Relaxed crystal structures

Cs3AgF6 (I4/mmm), relaxed in r2SCAN+rVV10:
{"group": "I4/mmm", "cell": {"a": 6.22, "c": 11.038}, "sites": [["Cs", "2a", 0, 0, 0], ["Cs", "4d", 0, 0.5, 0.25], ["Ag", "2b", 0, 0, 0.5], ["F", "4e", 0, 0, 0.2612], ["F", "8j", 0.1916, 0.5, 0]]}

Cs2KAgF6 (I4/mmm), relaxed in r2SCAN+rVV10:
{"group": "I4/mmm", "cell": {"a": 6.259, "c": 9.867}, "sites": [["Ag", "2a", 0, 0, 0], ["K", "2b", 0, 0, 0.5], ["Cs", "4d", 0, 0.5, 0.25], ["F", "4e", 0, 0, 0.2474], ["F", "8h", 0.2184, 0.2184, 0]]}

CsTlF4 (P4/mmm), relaxed in PBE:
{"group": "P4/mmm", "cell": {"a": 4.452, "c": 6.927}, "sites": [["Tl", "1a", 0, 0, 0], ["Cs", "1d", 0.5, 0.5, 0.5], ["F", "2f", 0, 0.5, 0], ["F", "2g", 0, 0, 0.3049]]}

CsRhF4 (P4/mbm), relaxed in r2SCAN+rVV10:
{"group": "P4/mbm", "cell": {"a": 5.387, "c": 6.659}, "sites": [["Rh", "2a", 0, 0, 0], ["Cs", "2c", 0, 0.5, 0.5], ["F", "4g", 0.3296, 0.8296, 0], ["F", "4e", 0, 0, 0.2943]]}

CsIrF4 (P4/mbm), relaxed in r2SCAN+rVV10:
{"group": "P4/mbm", "cell": {"a": 5.426, "c": 6.704}, "sites": [["Ir", "2a", 0, 0, 0], ["Cs", "2c", 0, 0.5, 0.5], ["F", "4g", 0.334, 0.834, 0], ["F", "4e", 0, 0, 0.2974]]}

Ag2ZnF4 (I4/mmm), relaxed in r2SCAN+rVV10:
{"group": "I4/mmm", "cell": {"a": 3.947, "c": 12.083}, "sites": [["Zn", "2a", 0, 0, 0], ["Ag", "4e", 0, 0, 0.3529], ["F", "4c", 0, 0.5, 0], ["F", "4e", 0, 0, 0.166]]}

Cs3AuF6 (I4/m), relaxed in r2SCAN+rVV10:
{"group": "I4/m", "cell": {"a": 6.207, "c": 11.298}, "sites": [["Au", "2a", 0, 0, 0], ["Cs", "2b", 0, 0, 0.5], ["Cs", "4d", 0, 0.5, 0.25], ["F", "4e", 0, 0, 0.249], ["F", "8h", 0.3052, 0.061, 0]]}

AgRhF4 (P-421m), relaxed in r2SCAN+rVV10:
{"group": "P-42_1m", "cell": {"a": 5.188, "c": 6.351}, "sites": [["Rh", "2a", 0, 0, 0], ["Ag", "2c", 0, 0.5, 0.4124], ["F", "4e", 0.3412, 0.8412, 0.9923], ["F", "4d", 0, 0, 0.3088]]}

AgInF4 (I-4m2), relaxed in PBE:
{"group": "I-4m2", "cell": {"a": 4.241, "c": 12.755}, "sites": [["In", "2a", 0, 0, 0], ["Ag", "2c", 0, 0.5, 0.25], ["F", "4e", 0, 0, 0.1623], ["F", "4f", 0, 0.5, 0.0099]]}

TlAgF4 (I-4m2), relaxed in PBE:
{"group": "I-4m2", "cell": {"a": 4.448, "c": 12.293}, "sites": [["Tl", "2a", 0, 0, 0], ["Ag", "2c", 0, 0.5, 0.25], ["F", "4e", 0, 0, 0.1744], ["F", "4f", 0, 0.5, 0.0226]]}

TlAgF4 (I-4m2), relaxed in r2SCAN+rVV10:
{"group": "I-4m2", "cell": {"a": 4.381, "c": 11.771}, "sites": [["Tl", "2a", 0, 0, 0], ["Ag", "2c", 0, 0.5, 0.25], ["F", "4e", 0, 0, 0.1788], ["F", "4f", 0, 0.5, 0.0211]]}

AgAuF4 (I4/mcm), relaxed in PBE:
{"group": "I4/mcm", "cell": {"a": 5.917, "c": 10.92}, "sites": [["Ag", "4a", 0, 0, 0.25], ["Au", "4d", 0, 0.5, 0], ["F", "16l", 0.1671, 0.6671, 0.1268]]}

AgInF4 (I-4m2), relaxed in r2SCAN+rVV10:
{"group": "I-4m2", "cell": {"a": 4.176, "c": 12.259}, "sites": [["In", "2a", 0, 0, 0], ["Ag", "2c", 0, 0.5, 0.25], ["F", "4e", 0, 0, 0.1662], ["F", "4f", 0, 0.5, 0.0105]]}
